Relaxed structures from a DFT study of these cases:
- bis(acetylacetonato)dioxomolybdenum adsorbed on hydroxylated monoclinic ZrO2(-111), with 4.5 bridging OH per nm²
- the reaction MoO2(acac)2 → MoC10H14O6* (in which its C bonds to the surface's O; MoO2(acac)2 = bis(acetylacetonato)dioxomolybdenum) on hydroxylated monoclinic ZrO2(-111), with 4.5 bridging OH per nm²
- the reaction O-H* + MoO2(acac)2 → O-MoO2(acac)* + Hacac (MoO2(acac)2 = bis(acetylacetonato)dioxomolybdenum) on hydroxylated monoclinic ZrO2(-111), with 4.5 bridging OH per nm²
- the reaction MoO2(acac)2 → MoO2(acac)* + acac* (MoO2(acac)2 = bis(acetylacetonato)dioxomolybdenum) on hydroxylated monoclinic ZrO2(-111), with 4.5 bridging OH per nm²
- the reaction O-H* + MoO2(acac)2 → O-MoO(OH)(acac)2* (MoO2(acac)2 = bis(acetylacetonato)dioxomolybdenum) on hydroxylated monoclinic ZrO2(-111), with 4.5 bridging OH per nm²

They can include metastable forms and reference structures, such as a clean host or a free molecule. Learned potentials proposed many of the starting structures, and made any amorphous part.

A slab (C10H26MoO84Zr36), relaxed in r2SCAN+rVV10 with the first 45 atoms held:
157
Lattice="11.9703 0 0 -4.9808 11.1149 0 0 0 32.5" pbc="T T F"
H 0.136 2.003 6.001
H 6.455 5.707 6.001
H 0.808 9.414 6
H 7.439 2.71 6.131
H 1.79 6.416 6.131
H -3.862 10.115 6.135
O -0.314 2.757 6.399
O 6.005 6.461 6.4
O 0.357 10.167 6.4
O 7.946 3.331 6.665
O 2.297 7.037 6.664
O -3.355 10.739 6.665
O 10.665 0.424 7.316
O 5.014 4.129 7.315
O -0.636 7.834 7.316
O 4.15 0.677 7.63
O 8.146 0.699 7.563
Zr 9.684 2.355 7.648
O -1.501 4.382 7.631
O 2.496 4.404 7.561
Zr 4.033 6.059 7.648
O -3.154 8.109 7.562
O 4.819 8.087 7.63
Zr -1.617 9.764 7.648
Zr 3.741 2.632 8.046
Zr -1.91 6.337 8.046
Zr 4.411 10.042 8.046
Zr 6.226 0.108 8.101
Zr 0.575 3.813 8.1
Zr 6.894 7.518 8.101
O 1.75 2.014 8.175
O 8.07 5.719 8.178
O 2.42 9.424 8.178
Zr 0.501 0.4 8.405
Zr 6.821 4.106 8.405
Zr 1.17 7.811 8.405
O 5.89 2.14 8.743
O 0.24 5.845 8.743
O 6.559 9.55 8.743
O -0.659 2.231 9.026
O 5.661 5.936 9.027
O 0.01 9.641 9.027
O 8.57 3.07 9.241
O 2.919 6.775 9.241
O -2.731 10.48 9.24
O 3.801 3.024 9.994
O -1.843 6.757 9.96
O 4.466 10.432 9.992
O 6.685 0.187 10.334
O 1.04 3.895 10.312
O 7.341 7.613 10.296
O 0.255 0.335 10.545
O 6.556 4.015 10.54
O 0.916 7.725 10.551
Zr -0.081 5.731 10.834
Zr 6.223 9.452 10.836
Zr 5.55 2.033 10.865
O 4.245 0.46 11.006
O -1.411 4.162 10.966
O 4.913 7.882 11.022
Zr 6.036 6.043 11.136
Zr -0.283 2.353 11.161
Zr 8.622 3.551 11.244
Zr 0.404 9.736 11.202
Zr 2.96 7.271 11.301
Zr -2.674 10.983 11.257
O 9.744 1.725 11.436
O 4.112 5.444 11.446
Zr -2.89 7.581 11.534
O -1.552 9.14 11.454
Zr 8.408 0.146 11.604
Zr 2.801 3.876 11.604
O 8.084 5.586 11.845
O 1.785 1.908 11.915
O 2.474 9.28 11.923
O 7.306 1.997 12.118
O 1.654 5.675 12.089
O -4.006 9.425 12.094
O -1.234 6.498 12.369
O 5.229 10.311 12.444
O 4.548 2.882 12.469
O -0.214 2.895 13.185
O 6.13 6.583 13.179
O 0.477 10.317 13.199
O 8.985 3.671 13.382
O -2.308 11.079 13.383
O 3.389 7.328 13.461
O 8.104 0.056 13.72
O 2.572 3.883 13.744
O -3.199 7.498 13.657
O 0.82 7.614 13.751
Zr 1.508 1.838 14.029
Zr 7.882 5.487 13.982
Zr 2.164 9.14 14.129
O 6.559 3.933 14.241
O 0.289 0.237 14.282
Zr 7.754 2.097 14.315
Zr -1.098 7.011 14.268
Zr -3.474 9.54 14.298
Zr 1.983 5.872 14.352
Zr 5.274 10.744 14.359
Zr 4.617 3.265 14.464
O 0.081 5.276 14.719
Zr 5.156 7.408 14.723
O 5.811 1.525 14.77
O 9.842 1.565 14.8
Zr -1.367 3.591 14.772
O -1.451 8.95 14.809
Zr -0.663 11.002 14.755
O 6.573 8.973 14.877
O 3.304 1.765 15.068
O -2.352 5.502 15.11
O 4.073 9.198 15.086
O 4.162 5.516 15.204
O 6.855 6.315 15.703
O 0.392 2.689 15.754
O 2.036 7.522 15.821
O 1.008 10.044 15.776
O 8.606 3.168 16.018
O -2.637 10.571 16.043
H 0.952 3.395 16.131
H 7.42 6.852 16.265
H 0.851 9.275 16.336
H 1.905 0.236 16.402
H 8.11 3.904 16.396
O 2.17 4.725 16.361
H 2.652 7.589 16.557
O 4.733 3.597 16.715
Mo 3.756 4.986 17.081
O 4.631 6.989 17.139
H 5.983 9.317 17.17
H 4.284 9.577 17.509
C 5.203 9.159 17.923
H 0.351 7.546 18.151
C 5.033 7.697 18.159
H 0.592 1.761 18.265
O 2.891 3.445 18.418
O 2.616 6.13 18.457
C 1.705 3.441 18.847
C 1.418 5.871 18.845
H 5.478 9.672 18.842
O 4.979 4.904 18.864
C 0.91 4.593 19.003
C 0.576 7.077 19.114
C 1.121 2.097 19.165
H -0.113 4.477 19.334
H 1.915 1.385 19.382
C 5.343 7.169 19.395
H -0.357 6.83 19.615
C 5.368 5.791 19.667
H 1.14 7.803 19.702
H 0.402 2.142 19.982
H 5.688 7.85 20.158
H 6.599 4.474 20.791
C 5.905 5.294 20.975
H 5.073 4.886 21.553
H 6.392 6.078 21.552

A slab (C10H26MoO84Zr36), relaxed in r2SCAN+rVV10 with the first 45 atoms held:
157
Lattice="11.9703 0 0 -4.9808 11.1149 0 0 0 32.5" pbc="T T F"
H 0.136 2.003 6.001
H 6.455 5.707 6.001
H 0.808 9.414 6
H 7.439 2.71 6.131
H 1.79 6.416 6.131
H -3.862 10.115 6.135
O -0.314 2.757 6.399
O 6.005 6.461 6.4
O 0.357 10.167 6.4
O 7.946 3.331 6.665
O 2.297 7.037 6.664
O -3.355 10.739 6.665
O 10.665 0.424 7.316
O 5.014 4.129 7.315
O -0.636 7.834 7.316
O 4.15 0.677 7.63
O 8.146 0.699 7.563
Zr 9.684 2.355 7.648
O -1.501 4.382 7.631
O 2.496 4.404 7.561
Zr 4.033 6.059 7.648
O -3.154 8.109 7.562
O 4.819 8.087 7.63
Zr -1.617 9.764 7.648
Zr 3.741 2.632 8.046
Zr -1.91 6.337 8.046
Zr 4.411 10.042 8.046
Zr 6.226 0.108 8.101
Zr 0.575 3.813 8.1
Zr 6.894 7.518 8.101
O 1.75 2.014 8.175
O 8.07 5.719 8.178
O 2.42 9.424 8.178
Zr 0.501 0.4 8.405
Zr 6.821 4.106 8.405
Zr 1.17 7.811 8.405
O 5.89 2.14 8.743
O 0.24 5.845 8.743
O 6.559 9.55 8.743
O -0.659 2.231 9.026
O 5.661 5.936 9.027
O 0.01 9.641 9.027
O 8.57 3.07 9.241
O 2.919 6.775 9.241
O -2.731 10.48 9.24
O 3.789 2.986 9.993
O -1.847 6.717 9.981
O 4.465 10.421 9.99
O 6.682 0.199 10.329
O 1.037 3.888 10.32
O 7.346 7.609 10.313
O 0.252 0.318 10.544
O 6.557 4.011 10.54
O 0.909 7.723 10.548
Zr 5.565 2.03 10.847
Zr -0.086 5.733 10.851
Zr 6.211 9.451 10.854
O -1.401 4.172 11.015
O 4.917 7.874 11.043
O 4.251 0.461 11.064
Zr -0.279 2.335 11.172
Zr 6.035 6.035 11.157
Zr 0.4 9.747 11.191
Zr 8.622 3.557 11.252
Zr 2.963 7.251 11.257
Zr -2.671 10.963 11.275
O 9.741 1.739 11.404
O 4.079 5.422 11.392
O -1.564 9.139 11.43
Zr -2.875 7.56 11.549
Zr 8.441 0.161 11.602
Zr 2.771 3.858 11.59
O 1.781 1.851 11.917
O 8.095 5.576 11.856
O 2.475 9.277 11.865
O 7.309 1.998 12.124
O 1.642 5.694 12.109
O -3.998 9.412 12.104
O 4.553 2.906 12.439
O -1.117 6.6 12.436
O 5.242 10.36 12.446
O -0.219 2.823 13.194
O 6.061 6.437 13.181
O 0.45 10.155 13.214
O 8.984 3.683 13.391
O 3.316 7.327 13.4
O -2.354 11.047 13.511
O -3.224 7.435 13.636
O 8.091 0.034 13.699
O 2.435 3.761 13.682
Zr 7.832 5.475 14.007
Zr 2.194 9.165 14.008
Zr 1.504 1.778 14.06
Zr 7.783 2.088 14.319
O 6.594 3.876 14.311
Zr 2.072 5.771 14.344
O 0.901 7.573 14.274
Zr -3.585 9.423 14.255
Zr 4.591 3.28 14.378
Zr -1.093 7.003 14.379
Zr 5.239 10.659 14.442
O 0.305 0.133 14.485
O 6.41 8.806 14.568
O 9.828 1.543 14.734
Zr 4.958 7.238 14.742
Zr -1.355 3.576 14.773
O 0.14 5.192 14.812
O 5.845 1.501 14.853
O 4.16 5.208 14.865
O -1.617 8.944 14.927
Zr -0.601 11.028 14.869
O 3.306 1.805 15.106
O -2.353 5.506 15.127
O 3.973 9.139 15.126
O 6.717 6.289 15.748
O 1.169 9.926 15.731
O 0.332 2.606 15.783
O 8.693 3.148 16.041
O 2.906 6.837 16.066
H 0.088 1.845 16.324
H 7.22 6.932 16.26
H 8.246 3.92 16.407
H 2.426 7.614 16.378
H 1.625 10.454 16.391
O -3.888 9.275 16.598
O 5.766 10.681 16.776
O -1.262 10.889 16.791
H -1.242 9.966 17.065
H 2.921 2.13 17.284
Mo 6.983 9.953 17.737
H 4.129 6.245 17.754
O 0.926 0.546 18.047
O 6.1 8.167 17.996
H 1.703 2.973 18.228
H 5.74 5.683 18.169
C 2.514 2.246 18.297
C 4.886 6.238 18.556
C 1.992 0.92 18.691
C 5.271 7.643 18.842
H 3.297 2.586 18.971
H 4.461 5.756 19.434
O -3.737 9.349 19.364
O 5.806 10.391 19.472
C 2.575 0.149 19.685
C 4.742 8.341 19.917
C -2.8 9.955 19.973
H 3.428 0.56 20.203
C 5.018 9.692 20.173
H -1.594 8.311 20.542
H 4.057 7.82 20.57
H 8.745 0.106 20.926
C -2.087 9.16 21.021
C 4.363 10.397 21.32
H -1.346 9.75 21.557
H -2.815 8.751 21.723
H 3.73 9.735 21.907
H 5.132 10.838 21.956

A slab (C10H26MoO84Zr36), relaxed in r2SCAN+rVV10 with the first 45 atoms held:
157
Lattice="11.9703 0 0 -4.9808 11.1149 0 0 0 32.5" pbc="T T F"
H 0.136 2.003 6.001
H 6.455 5.707 6.001
H 0.808 9.414 6
H 7.439 2.71 6.131
H 1.79 6.416 6.131
H -3.862 10.115 6.135
O -0.314 2.757 6.399
O 6.005 6.461 6.4
O 0.357 10.167 6.4
O 7.946 3.331 6.665
O 2.297 7.037 6.664
O -3.355 10.739 6.665
O 10.665 0.424 7.316
O 5.014 4.129 7.315
O -0.636 7.834 7.316
O 4.15 0.677 7.63
O 8.146 0.699 7.563
Zr 9.684 2.355 7.648
O -1.501 4.382 7.631
O 2.496 4.404 7.561
Zr 4.033 6.059 7.648
O -3.154 8.109 7.562
O 4.819 8.087 7.63
Zr -1.617 9.764 7.648
Zr 3.741 2.632 8.046
Zr -1.91 6.337 8.046
Zr 4.411 10.042 8.046
Zr 6.226 0.108 8.101
Zr 0.575 3.813 8.1
Zr 6.894 7.518 8.101
O 1.75 2.014 8.175
O 8.07 5.719 8.178
O 2.42 9.424 8.178
Zr 0.501 0.4 8.405
Zr 6.821 4.106 8.405
Zr 1.17 7.811 8.405
O 5.89 2.14 8.743
O 0.24 5.845 8.743
O 6.559 9.55 8.743
O -0.659 2.231 9.026
O 5.661 5.936 9.027
O 0.01 9.641 9.027
O 8.57 3.07 9.241
O 2.919 6.775 9.241
O -2.731 10.48 9.24
O 3.804 3.013 9.986
O -1.861 6.716 9.978
O 4.456 10.395 10.001
O 6.689 0.183 10.332
O 1.027 3.881 10.302
O 7.343 7.613 10.314
O 0.241 0.311 10.542
O 6.563 4.014 10.545
O 0.919 7.735 10.539
Zr -0.09 5.733 10.837
Zr 5.562 2.032 10.857
Zr 6.221 9.441 10.852
O 4.25 0.471 11.028
O -1.398 4.169 11.054
O 4.916 7.87 11.077
Zr -0.281 2.327 11.163
Zr 6.052 6.036 11.158
Zr 0.39 9.744 11.171
Zr 8.62 3.544 11.257
Zr 2.962 7.238 11.288
Zr -2.681 10.975 11.257
O 9.726 1.715 11.389
O 4.104 5.43 11.434
O -1.569 9.16 11.397
Zr 8.425 0.149 11.609
Zr 2.772 3.867 11.567
Zr -2.874 7.585 11.57
O 1.784 1.876 11.884
O 8.122 5.574 11.86
O 2.448 9.25 11.932
O 7.301 1.986 12.124
O 1.644 5.691 12.056
O -4.002 9.417 12.121
O 4.55 2.905 12.449
O -1.077 6.699 12.393
O 5.232 10.329 12.461
O -0.264 2.696 13.186
O 6.129 6.499 13.184
O 0.431 10.204 13.202
O 8.985 3.645 13.402
O -2.327 11.072 13.411
O 3.254 7.3 13.515
O 8.074 0.029 13.71
O 2.464 3.755 13.656
O -3.193 7.448 13.665
Zr 1.502 1.789 14.035
Zr 7.872 5.465 14.015
Zr 2.172 9.164 14.065
Zr 7.738 2.064 14.345
O 6.571 3.873 14.252
Zr -1.082 6.941 14.348
Zr -3.511 9.498 14.328
O 0.282 0.178 14.415
Zr 4.576 3.316 14.392
O 0.017 5.114 14.427
Zr 2.028 5.689 14.405
Zr 5.262 10.654 14.412
O 0.943 7.546 14.589
O 5.806 1.492 14.831
O 9.816 1.49 14.843
Zr -1.355 3.54 14.753
Zr 5.074 7.259 14.752
O -1.483 8.92 14.821
O 6.522 8.88 14.791
Zr -0.678 10.995 14.779
O 4.139 5.304 14.953
O 3.319 1.8 15.114
O 3.98 9.132 15.088
O -2.345 5.483 15.166
O 0.451 2.743 15.729
O 6.801 6.23 15.694
O 0.978 9.988 15.803
O 8.599 3.137 16.054
H 0.972 3.492 16.104
H 0.639 9.144 16.128
O -2.582 10.568 16.078
H 1.95 0.226 16.442
H 8.133 3.909 16.397
O 1.814 5.14 16.371
H 7.144 6.684 16.472
H 2.647 5.126 16.853
O 4.697 7.349 16.956
H -0.46 1.126 17.084
H -2.453 8.683 17.295
H -2.775 6.949 17.559
H 10.165 2.111 17.703
O 5.473 9.994 17.732
C 10.76 1.215 17.868
C 9.907 0.001 17.956
C -2.684 7.918 18.052
O 6.949 7.734 18.249
C 8.545 0.124 18.308
H 8.102 1.111 18.299
Mo 4.948 8.019 18.535
H 0.769 9.506 18.52
C 2.778 10.164 18.648
H 5.925 0.156 18.654
C 8.009 8.308 18.712
H 11.294 1.308 18.822
H -1.86 7.9 18.764
O 3.23 8.949 18.786
C 1.334 10.312 18.985
O 4.594 6.751 19.586
C -3.971 9.245 19.737
H -3.027 9.677 20.035
H 1.214 10.217 20.068
O 5.693 9.134 20.176
C 6.845 9.6 20.44
H 11.161 0.226 21.458
C 6.915 10.547 21.597
H -4.064 10.976 21.719
H 6.637 10.013 22.508

A slab (C10H26MoO84Zr36), relaxed in r2SCAN+rVV10 with the first 45 atoms held:
157
Lattice="11.9703 0 0 -4.9808 11.1149 0 0 0 32.5" pbc="T T F"
H 0.136 2.003 6.001
H 6.455 5.707 6.001
H 0.808 9.414 6
H 7.439 2.71 6.131
H 1.79 6.416 6.131
H -3.862 10.115 6.135
O -0.314 2.757 6.399
O 6.005 6.461 6.4
O 0.357 10.167 6.4
O 7.946 3.331 6.665
O 2.297 7.037 6.664
O -3.355 10.739 6.665
O 10.665 0.424 7.316
O 5.014 4.129 7.315
O -0.636 7.834 7.316
O 4.15 0.677 7.63
O 8.146 0.699 7.563
Zr 9.684 2.355 7.648
O -1.501 4.382 7.631
O 2.496 4.404 7.561
Zr 4.033 6.059 7.648
O -3.154 8.109 7.562
O 4.819 8.087 7.63
Zr -1.617 9.764 7.648
Zr 3.741 2.632 8.046
Zr -1.91 6.337 8.046
Zr 4.411 10.042 8.046
Zr 6.226 0.108 8.101
Zr 0.575 3.813 8.1
Zr 6.894 7.518 8.101
O 1.75 2.014 8.175
O 8.07 5.719 8.178
O 2.42 9.424 8.178
Zr 0.501 0.4 8.405
Zr 6.821 4.106 8.405
Zr 1.17 7.811 8.405
O 5.89 2.14 8.743
O 0.24 5.845 8.743
O 6.559 9.55 8.743
O -0.659 2.231 9.026
O 5.661 5.936 9.027
O 0.01 9.641 9.027
O 8.57 3.07 9.241
O 2.919 6.775 9.241
O -2.731 10.48 9.24
O 3.792 2.991 9.994
O -1.841 6.725 9.98
O 4.457 10.421 9.99
O 6.684 0.197 10.324
O 1.039 3.89 10.322
O 7.342 7.605 10.311
O 0.25 0.32 10.544
O 6.559 4.012 10.544
O 0.912 7.725 10.544
Zr 5.567 2.029 10.846
Zr -0.085 5.733 10.853
Zr 6.204 9.455 10.862
O 4.248 0.462 11.044
O -1.402 4.176 11.007
O 4.914 7.874 11.047
Zr -0.279 2.337 11.171
Zr 6.036 6.038 11.164
Zr 0.401 9.747 11.159
Zr 8.622 3.562 11.253
Zr 2.966 7.25 11.262
Zr -2.675 10.961 11.27
O 9.74 1.745 11.402
O 4.077 5.422 11.394
O -1.551 9.138 11.434
Zr -2.875 7.56 11.545
Zr 8.448 0.162 11.611
Zr 2.774 3.857 11.593
O 1.784 1.849 11.914
O 8.101 5.586 11.857
O 2.454 9.279 11.884
O 7.309 1.995 12.126
O 1.645 5.696 12.113
O -3.996 9.402 12.084
O 4.556 2.898 12.446
O -1.11 6.602 12.441
O 5.224 10.368 12.446
O -0.209 2.848 13.184
O 6.059 6.422 13.187
O 0.45 10.236 13.193
O 8.982 3.692 13.388
O 3.325 7.337 13.406
O -2.341 11.022 13.484
O -3.198 7.449 13.642
O 8.081 0.034 13.718
O 2.442 3.755 13.691
Zr 7.829 5.479 14.012
Zr 2.209 9.168 14.024
Zr 1.5 1.774 14.051
Zr 7.791 2.096 14.319
O 6.593 3.867 14.315
Zr 2.081 5.777 14.341
O 0.899 7.601 14.256
Zr -3.616 9.411 14.256
O 0.306 0.131 14.391
Zr 4.592 3.276 14.385
Zr -1.084 7.006 14.384
O 6.372 8.807 14.48
Zr 5.233 10.667 14.47
O 9.83 1.563 14.697
Zr -1.35 3.581 14.769
O 0.146 5.216 14.805
Zr 4.962 7.244 14.774
Zr -0.586 11.009 14.754
O 5.845 1.483 14.87
O 4.163 5.204 14.857
O -1.577 8.992 14.96
O 3.324 1.748 15.079
O -2.343 5.508 15.117
O 3.954 9.148 15.148
O 6.737 6.298 15.722
O 1.092 9.948 15.749
O 0.344 2.589 15.758
O 8.705 3.148 16.034
O 2.909 6.836 16.048
H 0.119 1.857 16.347
H 7.201 6.932 16.284
H 1.605 10.522 16.327
H 8.264 3.911 16.426
H 2.442 7.6 16.407
O -3.892 9.07 16.466
O 5.914 10.754 16.677
H -1.754 9.767 16.835
O -1.629 10.733 16.869
H 2.994 2.147 17.414
Mo 7.105 9.927 17.653
H 4.134 6.163 17.79
O 5.966 8.171 17.777
O 1.349 0.22 17.892
C 2.751 0.138 18.099
H 5.768 5.651 18.172
C 3.273 1.547 18.278
H 4.359 1.528 18.374
C 4.917 6.215 18.557
C 5.31 7.64 18.749
H 2.837 1.972 19.18
O -3.907 9.088 19.242
C -1.896 10.338 19.223
O 5.851 10.405 19.277
H 4.545 5.772 19.479
C -2.699 9.358 19.699
H -0.933 10.498 19.69
C 4.937 8.332 19.898
C 5.189 9.694 20.09
H -2.292 7.435 20.517
H 4.372 7.802 20.65
C -2.284 8.478 20.839
H 9.072 0.164 20.979
H -1.293 8.731 21.208
C 4.664 10.407 21.297
H -3.008 8.569 21.652
H 4.046 9.765 21.92
H 5.509 10.778 21.881

A slab (C10H26MoO84Zr36), relaxed in r2SCAN+rVV10 with the first 45 atoms held:
157
Lattice="11.9703 0 0 -4.9808 11.1149 0 0 0 32.5" pbc="T T F"
H 0.136 2.003 6.001
H 6.455 5.707 6.001
H 0.808 9.414 6
H 7.439 2.71 6.131
H 1.79 6.416 6.131
H -3.862 10.115 6.135
O -0.314 2.757 6.399
O 6.005 6.461 6.4
O 0.357 10.167 6.4
O 7.946 3.331 6.665
O 2.297 7.037 6.664
O -3.355 10.739 6.665
O 10.665 0.424 7.316
O 5.014 4.129 7.315
O -0.636 7.834 7.316
O 4.15 0.677 7.63
O 8.146 0.699 7.563
Zr 9.684 2.355 7.648
O -1.501 4.382 7.631
O 2.496 4.404 7.561
Zr 4.033 6.059 7.648
O -3.154 8.109 7.562
O 4.819 8.087 7.63
Zr -1.617 9.764 7.648
Zr 3.741 2.632 8.046
Zr -1.91 6.337 8.046
Zr 4.411 10.042 8.046
Zr 6.226 0.108 8.101
Zr 0.575 3.813 8.1
Zr 6.894 7.518 8.101
O 1.75 2.014 8.175
O 8.07 5.719 8.178
O 2.42 9.424 8.178
Zr 0.501 0.4 8.405
Zr 6.821 4.106 8.405
Zr 1.17 7.811 8.405
O 5.89 2.14 8.743
O 0.24 5.845 8.743
O 6.559 9.55 8.743
O -0.659 2.231 9.026
O 5.661 5.936 9.027
O 0.01 9.641 9.027
O 8.57 3.07 9.241
O 2.919 6.775 9.241
O -2.731 10.48 9.24
O 3.801 3.024 9.994
O -1.843 6.756 9.96
O 4.466 10.432 9.991
O 6.684 0.187 10.334
O 1.04 3.895 10.312
O 7.341 7.612 10.296
O 0.255 0.335 10.546
O 6.556 4.016 10.54
O 0.916 7.725 10.551
Zr -0.081 5.731 10.834
Zr 6.223 9.451 10.835
Zr 5.55 2.033 10.865
O 4.245 0.46 11.007
O -1.411 4.163 10.966
O 4.913 7.882 11.023
Zr 6.036 6.043 11.136
Zr -0.283 2.353 11.161
Zr 8.622 3.551 11.244
Zr 0.403 9.736 11.202
Zr 2.96 7.271 11.301
Zr -2.675 10.983 11.257
O 9.745 1.725 11.437
O 4.112 5.444 11.446
Zr -2.89 7.58 11.534
O -1.552 9.139 11.454
Zr 8.408 0.146 11.604
Zr 2.801 3.876 11.605
O 8.085 5.585 11.845
O 1.785 1.909 11.916
O 2.473 9.28 11.924
O 7.306 1.998 12.117
O 1.654 5.674 12.091
O -4.005 9.424 12.092
O -1.233 6.497 12.37
O 5.228 10.311 12.443
O 4.547 2.881 12.47
O -0.214 2.898 13.186
O 6.131 6.582 13.179
O 0.477 10.317 13.199
O 8.984 3.671 13.383
O -2.306 11.077 13.383
O 3.389 7.327 13.462
O 8.104 0.057 13.719
O 2.573 3.884 13.747
O -3.198 7.497 13.657
O 0.82 7.614 13.754
Zr 1.507 1.839 14.031
Zr 7.883 5.486 13.982
Zr 2.165 9.14 14.129
O 6.558 3.933 14.243
O 0.288 0.237 14.274
Zr 7.754 2.097 14.315
Zr -1.098 7.011 14.269
Zr -3.475 9.538 14.297
Zr 1.983 5.873 14.354
Zr 5.273 10.746 14.358
Zr 4.617 3.262 14.464
O 0.083 5.277 14.725
Zr 5.157 7.41 14.722
O 5.81 1.523 14.77
O 9.841 1.566 14.8
Zr -1.366 3.59 14.774
O -1.452 8.95 14.813
Zr -0.663 11 14.755
O 6.573 8.974 14.876
O 3.303 1.762 15.069
O -2.351 5.502 15.11
O 4.073 9.2 15.083
O 4.165 5.517 15.206
O 6.856 6.315 15.702
O 0.393 2.685 15.752
O 2.04 7.522 15.821
O 1.008 10.043 15.776
O 8.603 3.169 16.018
O -2.65 10.569 16.043
H 0.951 3.382 16.146
H 7.42 6.853 16.264
H 0.852 9.273 16.334
H 1.881 0.235 16.384
H 8.107 3.906 16.394
O 2.175 4.723 16.374
H 2.661 7.593 16.554
O 4.725 3.592 16.718
Mo 3.764 4.992 17.081
O 4.637 7.008 17.129
H 5.985 9.342 17.161
H 4.284 9.596 17.494
C 5.203 9.182 17.912
H 0.355 7.573 18.14
C 5.041 7.718 18.146
O 2.913 3.48 18.463
O 2.63 6.154 18.452
H 1.416 1.4 18.589
O 5.013 4.927 18.843
C 1.432 5.902 18.838
H 5.473 9.695 18.832
C 1.729 3.477 18.897
C 0.92 4.624 19.007
C 0.594 7.112 19.104
H -0.103 4.513 19.337
C 1.203 2.147 19.354
C 5.361 7.191 19.38
H 0.134 2.178 19.556
C 5.409 5.813 19.643
H -0.333 6.87 19.62
H 1.168 7.841 19.677
H 5.705 7.873 20.143
H 1.734 1.846 20.26
H 6.904 4.738 20.691
C 6.005 5.313 20.925
H 5.304 4.626 21.4
H 6.261 6.121 21.607

A slab (C10H26MoO84Zr36), relaxed in r2SCAN+rVV10 with the first 45 atoms held:
157
Lattice="11.9703 0 0 -4.9808 11.1149 0 0 0 32.5" pbc="T T F"
H 0.136 2.003 6.001
H 6.455 5.707 6.001
H 0.808 9.414 6
H 7.439 2.71 6.131
H 1.79 6.416 6.131
H -3.862 10.115 6.135
O -0.314 2.757 6.399
O 6.005 6.461 6.4
O 0.357 10.167 6.4
O 7.946 3.331 6.665
O 2.297 7.037 6.664
O -3.355 10.739 6.665
O 10.665 0.424 7.316
O 5.014 4.129 7.315
O -0.636 7.834 7.316
O 4.15 0.677 7.63
O 8.146 0.699 7.563
Zr 9.684 2.355 7.648
O -1.501 4.382 7.631
O 2.496 4.404 7.561
Zr 4.033 6.059 7.648
O -3.154 8.109 7.562
O 4.819 8.087 7.63
Zr -1.617 9.764 7.648
Zr 3.741 2.632 8.046
Zr -1.91 6.337 8.046
Zr 4.411 10.042 8.046
Zr 6.226 0.108 8.101
Zr 0.575 3.813 8.1
Zr 6.894 7.518 8.101
O 1.75 2.014 8.175
O 8.07 5.719 8.178
O 2.42 9.424 8.178
Zr 0.501 0.4 8.405
Zr 6.821 4.106 8.405
Zr 1.17 7.811 8.405
O 5.89 2.14 8.743
O 0.24 5.845 8.743
O 6.559 9.55 8.743
O -0.659 2.231 9.026
O 5.661 5.936 9.027
O 0.01 9.641 9.027
O 8.57 3.07 9.241
O 2.919 6.775 9.241
O -2.731 10.48 9.24
O 3.817 3.021 9.998
O -1.838 6.751 9.957
O 4.461 10.453 10.001
O 6.695 0.201 10.341
O 1.04 3.894 10.302
O 7.337 7.605 10.301
O 0.247 0.337 10.542
O 6.564 4 10.543
O 0.918 7.739 10.542
Zr -0.086 5.731 10.826
Zr 5.565 2.03 10.884
Zr 6.191 9.474 10.881
O 4.247 0.472 10.993
O -1.414 4.16 10.981
O 4.908 7.885 10.999
Zr 6.045 6.029 11.109
Zr -0.269 2.345 11.159
Zr 0.407 9.759 11.201
Zr -2.675 10.985 11.241
Zr 8.63 3.535 11.262
Zr 2.96 7.292 11.26
O 4.106 5.448 11.432
O 9.752 1.738 11.468
Zr -2.892 7.583 11.521
O -1.539 9.142 11.462
Zr 8.441 0.132 11.65
Zr 2.803 3.867 11.581
O 8.098 5.559 11.85
O 1.813 1.896 11.872
O 2.454 9.31 11.925
O 1.665 5.685 12.054
O -3.998 9.433 12.06
O 7.31 1.974 12.171
O -1.215 6.5 12.362
O 4.586 2.919 12.514
O 5.195 10.309 12.507
O 6.135 6.545 13.118
O -0.144 2.915 13.154
O 0.478 10.435 13.203
O 3.377 7.37 13.382
O -2.327 11.079 13.369
O 8.968 3.684 13.486
O -3.208 7.504 13.603
O 2.489 3.845 13.708
O 0.832 7.647 13.721
O 8.111 0.045 13.815
Zr 1.537 1.805 14.008
Zr 7.866 5.507 13.991
Zr 2.199 9.131 14.127
O 0.245 0.233 14.193
Zr 2.042 5.877 14.235
Zr -1.078 7.051 14.249
Zr -3.568 9.529 14.247
O 6.582 3.871 14.331
Zr 7.831 2.064 14.363
Zr 4.54 3.453 14.484
Zr 5.1 7.328 14.619
O 6.511 8.916 14.642
Zr 5.261 10.741 14.564
Zr -1.239 3.678 14.74
Zr -0.729 10.926 14.749
O 0.157 5.307 14.763
O -1.516 8.963 14.794
O 9.782 1.695 14.862
O 3.366 1.798 15.014
O 4.054 5.431 15.02
O -2.328 5.577 15.03
O 4.051 9.103 15.14
O 5.835 1.446 15.202
O 6.773 6.399 15.644
O 0.426 2.6 15.711
O 0.931 9.817 15.681
O 2.089 7.329 15.821
O -2.712 10.612 15.993
H 0.015 1.965 16.314
H 0.814 9.078 16.29
H 1.816 0.244 16.399
H 6.881 5.861 16.448
O 7.487 2.153 16.541
H 2.729 7.303 16.539
C 6.115 1.847 16.585
O 9.758 3.708 16.688
O 5.812 10.858 16.707
H 9.827 4.663 16.839
C 5.252 3.034 16.959
H 6.58 8.377 16.996
H 4.199 2.806 17.112
H 4.785 0.351 17.419
C 5.699 4.187 17.524
H 1.533 11.027 17.459
C 5.806 0.726 17.57
O 6.973 4.528 17.643
H -4.003 9.254 17.576
H 5.019 6.198 17.765
C 6.916 9.031 17.796
C 6.152 10.323 17.803
H 3.723 4.979 17.862
C 4.76 5.194 18.11
O 9.75 1.697 18.345
Mo 8.418 3.213 18.275
H 5.854 1.126 18.578
H 6.869 8.522 18.757
C 5.899 10.902 19.064
O 9.189 4.412 19.19
H 4.887 5.191 19.196
C 10.208 0.977 19.307
O 7.402 2.423 19.387
H 6.266 10.366 19.927
C 10.014 1.458 20.709
H 10.319 2.504 20.781
H 8.949 1.431 20.953
H 10.569 0.856 21.424
